Relaxed structures: amorphous Zr46La28Al26 oxide

A learned potential made each cell by melting and quenching, and DFT then relaxed it at 0 K.

A cell of the glass, with its volume free (Al10La10O64Zr17), relaxed in r2SCAN+rVV10:
101
Lattice="10.893 0 0 0 10.893 0 0 0 10.893" pbc="T T T"
O 3.189 2.617 0.1
O 0.58 4.148 0.152
Zr 0.669 10.348 0.155
Zr 4.159 4.841 0.263
O 5.196 6.612 0.303
O 4.198 9.127 0.363
O 6.645 8.895 0.465
O 0.846 1.493 0.684
O 8.954 1.48 0.677
O 0.983 8.277 0.769
O 4.804 0.778 0.994
O 8.608 3.986 0.97
O 2.532 6.033 1.083
O 8.086 6.716 1.125
Al 8.786 10.68 1.111
La 6.76 2.354 1.198
Al 5.578 10.113 1.261
Zr 10.327 3.036 1.394
O 2.25 10.433 1.544
Zr 2.852 8.344 1.677
Zr 2.823 1.508 1.783
Zr 6.281 7.371 1.966
O 7.233 10.827 1.965
O 10.087 10.125 2.148
O 4.16 3.978 2.179
La 9.984 7.525 2.191
O 10.742 5.108 2.472
O 4.296 7.076 2.721
O 1.54 2.905 2.833
Zr 2.006 4.979 2.773
O 5.392 9.383 2.864
O 6.594 5.781 3.26
O 6.522 2.813 3.371
O 9.754 2.9 3.42
O 7.685 8.264 3.361
O 3.788 0.956 3.518
O 1.74 6.812 3.644
Al 7.131 9.974 3.625
O 2.898 9.1 3.719
Al 10.159 10.339 3.888
Zr 5.285 4.249 3.963
Al 9.758 4.746 3.978
O 0.125 8.852 4.28
Al 4.377 10.104 4.269
O 8.575 10.822 4.32
O 3.321 4.917 4.413
O 9.628 6.574 4.367
O 0.639 0.401 4.52
Zr 3.803 7.011 4.662
Zr 0.44 2.546 4.754
Al 1.742 9.884 4.817
O 6.005 10.748 4.827
O 8.307 4.501 5.005
Zr 7.587 6.601 4.983
O 0.327 4.612 5.091
Al 3.616 1.616 5.154
La 7.669 1.963 5.21
O 4.843 2.838 5.482
O 5.501 5.917 5.547
Zr 0.578 7.146 5.462
O 4.618 8.669 5.586
O 2.178 2.45 5.716
O 3.189 10.836 5.66
O 7.504 8.463 6.076
O 10.003 2.215 6.22
O 2.535 6.671 6.302
O 1.49 9.002 6.361
Zr 6.221 9.806 6.795
La 3.211 4.258 7.047
O 7.824 6.088 6.961
O 7.073 0.718 7.086
O 10.619 6.799 7.159
La 9.725 4.486 7.345
La 0.86 0.483 7.39
Zr 3.184 8.379 7.488
Al 6.16 5.973 7.573
O 9.841 10.229 7.746
O 5.536 4.337 7.881
O 4.921 7.195 7.866
O 0.991 4.34 8.219
La 8.896 8.112 8.241
O 4.538 9.752 8.184
O 2.79 2.089 8.293
O 6.963 9.357 8.716
La 8.58 0.864 8.933
O 8.12 3.708 8.921
O 10.778 1.851 8.999
Al 6.395 3.393 9.05
O 6.915 6.622 9.24
O 2.735 7.766 9.23
O 1.761 10.505 9.44
O 3.088 4.752 9.52
La 4.122 0.71 9.558
O 6.239 1.741 9.581
O 9.671 6.155 9.645
Zr 1.476 2.914 9.682
Zr 5.509 8.132 9.707
La 1.152 6.234 9.844
Zr 8.067 5.381 10.498
O 6.08 4.189 10.634
O 9.521 9.947 10.556

A cell of the glass, with its volume free (Al9La11O64Zr17), relaxed in r2SCAN+rVV10:
101
Lattice="11.1991 0 0 0 11.1991 0 0 0 11.1991" pbc="T T T"
O 5.286 1.308 0.245
Zr 6.874 9.417 0.489
Al 10.159 10.392 0.471
Al 6.217 3.035 0.613
O 10.139 3.625 0.571
O 6.903 4.765 0.606
O 9.127 6.063 0.653
O 9.02 9.128 0.825
O 1.866 3.949 0.922
O 0.389 7.225 0.855
O 9.815 0.788 1.102
O 2.593 0.91 1.123
O 3.815 6.204 1.438
O 0.514 10.206 1.394
O 4.634 3.373 1.463
O 7.648 2.545 1.611
La 0.519 2.182 1.827
Zr 9.917 7.563 1.941
La 2.354 7.901 1.913
O 5.626 8.673 2.03
Zr 8.84 4.384 2.153
La 5.892 6.306 2.266
O 6.794 10.875 2.409
La 4.53 0.822 2.514
Zr 3.103 4.598 2.509
La 8.58 1.047 3.203
O 9.875 5.939 3.17
O 1.809 5.96 3.239
O 2.604 10.031 3.229
Al 0.791 10.134 3.223
O 10.056 3.177 3.257
O 0.014 8.529 3.268
O 8.363 8.417 3.4
O 7.274 4.818 3.457
O 11.074 0.44 3.59
O 2.069 3.18 3.703
Zr 6.55 9.287 3.756
O 4.569 4.717 3.992
O 4.987 2.166 4.529
O 5.787 7.546 4.623
O 4.831 10.397 4.618
La 0.33 4.879 4.694
O 7.784 2.529 4.837
Zr 6.224 3.863 4.947
Al 2.936 10.378 4.989
O 2.513 0.952 5.109
O 1.052 9.98 5.192
La 9.972 8.504 5.254
Zr 3.27 2.912 5.433
Zr 0.453 0.755 5.54
O 7.485 10.245 5.453
O 9.535 0.724 5.92
O 2.291 4.633 6.126
O 0.18 2.656 6.171
O 9.546 4.632 6.158
Zr 9.088 2.712 6.441
O 11.005 6.845 6.439
Zr 6.139 7.17 6.523
O 6.953 5.253 6.567
Zr 5.606 10.733 6.569
O 4.812 3.831 6.669
O 8.183 7.571 6.72
O 3.403 10.286 6.755
Al 8.515 10.776 6.83
O 7.386 2.766 7.437
O 5.619 8.957 7.384
O 9.825 9.793 7.388
O 2.682 2.252 7.46
Zr 9.051 5.985 7.504
O 0.876 0.378 7.635
Al 3.036 0.531 7.759
O 4.715 6.44 7.771
O 7.25 0.047 7.882
O 4.857 0.844 7.939
Zr 3.203 4.977 7.882
Al 0.615 7.2 7.995
Zr 6.243 4.085 8.314
O 1.11 8.846 8.263
Zr 0.741 2.457 8.372
O 9.951 2.742 8.44
Al 0.02 10.166 8.368
O 2.164 6.592 8.542
O 10.488 6.423 8.915
La 3.59 8.609 8.902
O 1.645 4.096 9.109
O 7.742 5.461 9.119
O 4.46 4.131 9.307
O 2.951 11.156 9.4
Zr 6.062 0.497 9.693
O 6.718 2.727 10.012
O 10.946 10.482 10.085
O 0.936 1.702 10.261
O 5.478 9.86 10.274
La 8.995 2.022 10.509
La 3.245 2.698 10.684
O 7.744 11.128 10.652
La 0.27 5.324 10.819
Al 7.687 5.993 10.813
O 2.678 9.035 11.035
Zr 1.778 10.808 10.989
O 6.882 7.484 11.169

A cell of the glass, with its volume free (Al10La10O64Zr17), relaxed in r2SCAN+rVV10:
101
Lattice="11.0523 0 0 0 11.0523 0 0 0 11.0523" pbc="T T T"
Zr 9.743 6.431 0.096
O 5.67 0.802 0.236
O 7.937 2.996 0.462
Al 0.35 3.524 0.634
O 2.054 3.887 0.625
Zr 6.557 4.58 0.577
O 0.535 6.977 0.621
Al 3.579 8.609 0.579
O 1.94 9.237 0.634
La 3.808 2.208 0.884
O 6.335 6.522 1.249
O 9.318 0.121 1.407
O 4.957 8.911 1.62
Al 1.208 8.075 1.904
Zr 7.633 8.118 1.889
O 5.775 3.331 2.013
O 9.017 6.57 1.957
O 2.852 7.35 2.042
La 7.267 1.445 2.118
O 10.877 4.056 2.208
O 3.454 0.241 2.421
Zr 4.841 7.052 2.677
O 6.859 10.047 2.721
O 0.781 9.506 3.041
La 1.907 5.133 3.051
Zr 10.233 10.78 3.102
O 3.046 2.985 3.158
O 4.175 5.36 3.28
Zr 4.805 10.196 3.349
O 11.046 1.552 3.411
O 8.997 8.951 3.442
Al 10.172 3.109 3.47
O 0.532 7.133 3.487
O 8.432 3.017 3.623
O 6.93 7.201 3.661
O 5.608 1.011 4.059
O 4.576 8.258 4.233
O 8.745 0.385 4.33
La 2.278 1.243 4.278
La 5.067 3.552 4.331
Al 7.765 10.005 4.253
La 9.419 6.353 4.366
Al 0.706 8.584 4.644
O 10.504 4.024 4.964
O 3.734 10.558 5.183
O 2.041 5.018 5.49
O 6.557 9.88 5.489
O 0.891 10.4 5.508
O 2.013 7.992 5.729
O 10.355 8.276 5.712
La 6.2 7.47 5.864
La 8.566 2.596 6.025
O 4.781 5.498 6.012
O 6.321 2.524 6.146
O 7.718 5.519 6.122
Zr 5.448 0.642 6.192
O 3.76 2.053 6.181
O 0.935 2.159 6.41
Zr 3.051 6.371 6.629
Al 0.263 0.548 6.689
O 10.208 5.968 6.724
Zr 2.73 9.686 6.74
Zr 0.611 4.26 6.798
O 9.638 0.695 7.037
O 4.209 8.211 7.233
Zr 10.91 7.746 7.575
O 4.14 10.874 7.713
O 6.809 0.363 7.837
O 1.543 0.129 7.852
Zr 8.56 5.488 7.932
O 1.322 6.136 7.859
O 10.016 3.773 7.984
La 5.378 4.012 8.037
Zr 2.801 1.815 8.059
O 8.949 9.32 8.193
Al 8.513 11.019 8.177
O 7.636 3.627 8.328
O 2.2 3.705 8.281
O 6.925 6.993 8.425
O 1.512 8.743 8.361
O 4.013 5.998 8.455
O 4.695 1.999 8.848
O 9.603 7.043 9.033
Zr 4.96 7.784 9.138
Al 8.007 8.295 9.274
Zr 5.399 0.047 9.496
O 6.457 9.246 9.498
O 8.75 0.992 9.638
Zr 9.071 3.194 9.878
Zr 1.738 10.221 9.892
La 2.284 5.549 10.035
O 3.954 9.535 10.019
O 2.58 1.004 10.08
O 8.176 5.19 10.25
O 10.91 10.338 10.25
O 5.048 4.26 10.493
O 10.652 4.619 10.525
O 3.942 7.127 10.728
Al 9.927 0.524 10.865
O 10.668 2.109 10.996
O 8.405 8.146 11.028

A cell of the glass, with its volume free (Al10La10O64Zr17), relaxed in r2SCAN+rVV10:
101
Lattice="11.1136 0 0 0 11.1136 0 0 0 11.1136" pbc="T T T"
O 8.536 3.289 0.184
Zr 9.912 4.833 0.18
O 2.057 6.727 0.165
Zr 0.797 0.057 0.349
O 1.692 1.864 0.289
O 10.641 9.419 0.374
O 4.532 6.15 0.694
La 5.614 8.956 1.002
O 5.622 1.948 1.126
La 6.504 5.041 1.302
O 0.23 4.144 1.453
Zr 9.174 7.756 1.528
Al 3.056 6.556 1.561
O 9.123 5.708 1.839
O 8.424 9.901 1.758
O 4.116 10.775 1.896
O 10.649 1.196 2.007
O 1.363 10.392 2.108
La 7.935 1.733 2.202
Zr 1.075 2.501 2.183
O 7.077 7.377 2.233
O 3.515 8.174 2.151
Al 4.562 1.302 2.396
Al 2.881 9.772 2.635
O 3.173 2.386 2.742
O 10.745 7.935 2.717
O 2.37 5.63 2.831
O 7.336 3.772 3.026
O 4.969 5.26 3.424
La 0.072 5.725 3.527
O 5.824 0.992 3.572
La 10.477 10.172 3.725
Al 7.118 7.907 3.926
O 1.053 3.461 4.049
O 6.079 9.293 3.965
O 8.37 0.338 4.111
Zr 3.223 4.034 4.226
O 2.717 9.419 4.347
Al 6.667 10.867 4.42
La 3.959 7.343 4.464
O 8.714 8.027 4.542
Zr 6.494 4.529 4.718
O 1.185 0.543 4.839
O 4.976 3.274 4.876
O 6.329 6.768 5.052
O 8.71 5.126 5.236
O 2.698 5.627 5.351
O 9.925 2.315 5.571
O 10.887 6.71 5.641
Al 2.311 10.539 5.641
O 7.427 2.652 5.706
Al 9.147 6.813 5.756
Al 8.651 0.977 5.858
Zr 0.894 2.277 5.888
O 2.813 2.836 6.041
O 9.867 10.595 6.044
Al 8.833 3.59 6.08
O 6.908 0.132 6.156
O 3.775 11.087 6.443
La 4.996 1.932 6.648
O 4.087 7.563 6.831
O 6.258 4.877 6.904
O 1.415 9.736 6.951
Zr 5.997 7.081 7.128
O 0.602 4.012 7.169
La 1.566 6.461 7.173
O 8.283 7.051 7.315
O 6.202 8.994 7.645
O 0.76 1.229 7.71
O 8.878 0.946 7.78
O 8.897 3.867 7.842
Zr 10.816 10.553 7.78
Zr 7.146 10.634 8.085
Al 10.478 4.459 8.265
La 3.678 9.698 8.421
O 10.694 6.091 8.672
O 10.886 8.59 8.748
O 6.989 2.451 8.754
Zr 6.93 4.581 8.815
O 8.729 9.645 8.845
O 2.851 5.054 8.902
O 4.08 2.072 9.002
O 5.746 6.32 8.994
O 2.398 7.727 8.972
La 2.01 2.929 9.112
Zr 9.132 7.457 9.144
O 5.623 11.101 9.262
Zr 9.025 2.086 9.508
O 10.657 3.473 9.731
O 8.297 5.61 9.95
Zr 3.85 6.503 9.881
O 10.323 0.506 10.045
Zr 5.656 1.912 10.213
O 1.849 10.038 10.218
O 4.575 8.469 10.269
O 5.758 4.003 10.364
Zr 0.932 8.145 10.359
O 7.749 0.807 10.682
O 8.049 8.298 10.833
Zr 8.873 10.228 10.908
O 10.325 6.942 11.02

A cell of the glass, with its volume free (Al9La11O64Zr17), relaxed in r2SCAN+rVV10:
101
Lattice="11.0522 0 0 0 11.0522 0 0 0 11.0522" pbc="T T T"
O 9.331 3.741 0.186
Al 1.097 0.284 0.276
Zr 2.85 6.385 0.274
O 9.499 6.666 0.533
O 6.664 3.782 0.687
O 1.588 9.655 0.939
Zr 0.083 7.886 1.143
Zr 8.115 5.069 1.172
La 7.74 8.679 1.16
O 9.938 9.436 1.409
O 4.302 10.835 1.457
O 4.222 5.718 1.569
O 0.084 0.82 1.68
O 0.642 3.764 1.672
O 2.033 7.363 1.895
O 4.174 2.507 2.108
Zr 3.437 8.988 2.211
O 8.188 0.301 2.333
O 5.552 8.58 2.345
La 6.638 2.047 2.409
O 7.325 6.566 2.409
Al 0.676 2.288 2.519
Al 9.89 10.802 2.529
Al 3.654 0.791 2.773
O 10.797 6.887 2.832
O 8.71 4.28 2.953
Zr 5.382 6.492 3.211
O 2.204 1.801 3.413
O 2.772 10.377 3.492
O 8.591 8.98 3.742
O 3.732 7.608 3.786
O 4.987 1.068 3.933
O 5.347 4.416 3.907
O 10.726 2.071 3.965
O 10.809 10.434 4.032
La 8.992 6.703 4.149
La 1.626 6.674 4.231
Zr 3.991 3.088 4.277
La 6.52 9.861 4.362
O 7.393 2.447 4.625
Zr 9.268 3.266 4.561
Zr 1.256 0.522 4.937
O 2.582 4.502 4.894
O 6.352 6.976 4.902
O 10.885 7.804 5.445
O 10.719 4.468 5.452
Zr 9.768 9.506 5.636
O 8.144 4.872 5.746
Al 1.278 3.882 5.905
O 1.675 2.219 6.132
O 8.161 10.968 6.067
O 4.733 2.628 6.171
O 8.004 8.409 6.181
O 5.309 9.617 6.199
Zr 6.753 3.375 6.34
O 2.353 10.647 6.294
O 10.769 0.427 6.449
O 2.552 7.311 6.404
O 8.941 2.672 6.725
Zr 7.244 6.532 6.693
Zr 3.49 9.046 6.919
Al 9.209 0.966 7.029
O 5.781 5.078 6.991
O 1.239 4.844 7.385
O 9.342 6.473 7.466
La 3.614 5.316 7.65
O 10.26 9.26 7.647
Zr 9.959 4.419 7.656
Al 4.797 1.781 7.793
La 0.576 7.385 7.823
O 6.524 2.137 7.942
La 6.933 9.823 7.863
O 4.626 7.72 8.089
O 4.715 0.09 8.361
La 1.561 1.147 8.369
O 7.086 7.419 8.513
O 2.222 9.089 8.5
O 8.819 0.353 8.692
O 3.657 2.742 8.717
O 8.129 4.548 8.686
O 10.636 2.835 8.848
Al 9.875 10.017 9.174
O 10.585 5.481 9.4
Zr 8.794 6.612 9.559
La 7.94 2.497 9.833
O 4.351 5.73 9.894
Zr 5.49 7.414 9.851
O 9.014 8.679 9.909
O 0.236 10.639 9.928
Al 2.145 9.185 10.262
O 6.181 9.401 10.303
O 2.738 10.96 10.271
O 1.206 7.577 10.401
Zr 4.768 10.869 10.487
O 2.085 4.746 10.562
O 1.382 1.984 10.731
Zr 0.293 3.757 10.705
O 5.804 1.458 10.761
O 7.089 6.499 10.831
O 3.743 8.353 10.921
La 4.211 3.431 11.043

A cell of the glass, with its volume free (Al10La10O64Zr17), relaxed in r2SCAN+rVV10:
101
Lattice="10.932 0 0 0 10.932 0 0 0 10.932" pbc="T T T"
O 4.836 0.742 0.112
O 3.367 3.801 0.166
Al 4.658 7.315 0.209
La 9.012 0.181 0.52
O 8.465 5.186 0.48
O 4.357 8.996 0.49
Zr 7.826 7.219 0.551
O 7.33 9.305 0.599
O 10.762 9.341 0.578
O 0.668 6.557 0.83
La 2.321 10.122 0.792
O 2.294 1.587 1.087
O 9.182 2.594 1.207
O 3.539 6.218 1.171
O 5.895 4.179 1.492
Zr 5.683 10.248 1.463
O 7.021 0.843 1.663
O 5.949 7.126 1.659
Zr 7.305 2.816 1.922
La 10.588 4.304 2.136
Zr 3.963 4.365 2.064
O 8.878 7.527 2.245
Zr 0 7.84 2.151
O 2.019 4.101 2.733
O 3.95 10.619 2.667
O 1.75 8.612 2.765
O 4.249 2.501 2.963
Zr 2.23 2.02 3.101
O 1.234 0.138 3.227
O 9.363 0.294 3.208
Al 5.169 7.03 3.179
O 8.455 4.062 3.37
O 10.925 6.222 3.482
O 6.579 9.461 3.625
O 4.405 5.536 3.729
O 6.911 1.989 4.05
O 0.325 2.469 4.048
O 4.102 8.182 4.001
Al 10.769 0.762 4.145
Zr 2.768 9.896 4.186
Zr 8.341 9.994 4.392
La 2.099 6.178 4.511
La 8.693 6.369 4.582
O 9.746 8.517 4.605
Zr 4.985 1.544 4.707
O 6.272 7.035 4.653
Al 8.045 3.095 4.784
O 2.929 1.184 4.854
Al 5.516 8.776 4.999
O 4.709 10.386 5.203
O 4.809 3.468 5.366
O 1.665 8.478 5.514
O 10.661 10.72 5.633
O 9.307 2.369 5.719
O 1.868 4.098 5.667
Zr 5.335 5.371 5.696
O 7.406 4.412 5.785
Al 10.928 8.963 5.884
O 10.33 5.401 6.087
Zr 0.112 3.47 6.176
O 7.802 10.196 6.269
O 3.635 6.072 6.369
O 5.182 8.588 6.77
O 5.079 1.279 6.888
O 8.2 6.961 6.92
Al 4.625 10.462 7.031
La 3.455 3.1 7.245
O 2.864 10.316 7.285
O 0.982 1.866 7.38
O 10.542 8.189 7.417
Al 7.235 4.005 7.485
La 9.274 0.776 7.564
O 5.59 4.651 7.652
La 2.994 7.846 7.818
Zr 9.728 6.159 7.926
O 7.439 2.355 7.962
Al 1.651 0.288 8.123
O 10.33 3.892 8.215
La 7.122 8.663 8.357
O 5.372 10.306 8.635
O 0.158 10.452 8.641
O 8.061 4.927 8.739
O 2.125 4.222 8.847
O 0.731 6.58 9.011
Zr 6.127 1.167 9.14
O 4.643 2.592 9.299
O 7.884 10.879 9.283
Zr 0.824 2.783 9.402
O 2.329 1.264 9.474
Zr 0.063 8.564 9.512
O 3.682 6.541 9.67
O 9.042 7.604 9.716
O 2.009 8.872 9.735
O 9.981 1.797 9.786
La 5.603 4.665 10.035
Zr 8.942 3.615 10.143
O 6.182 7.056 10.099
Zr 1.996 5.602 10.453
O 7.146 2.716 10.566
Al 3.561 1.982 10.697
O 0.247 4.097 10.803
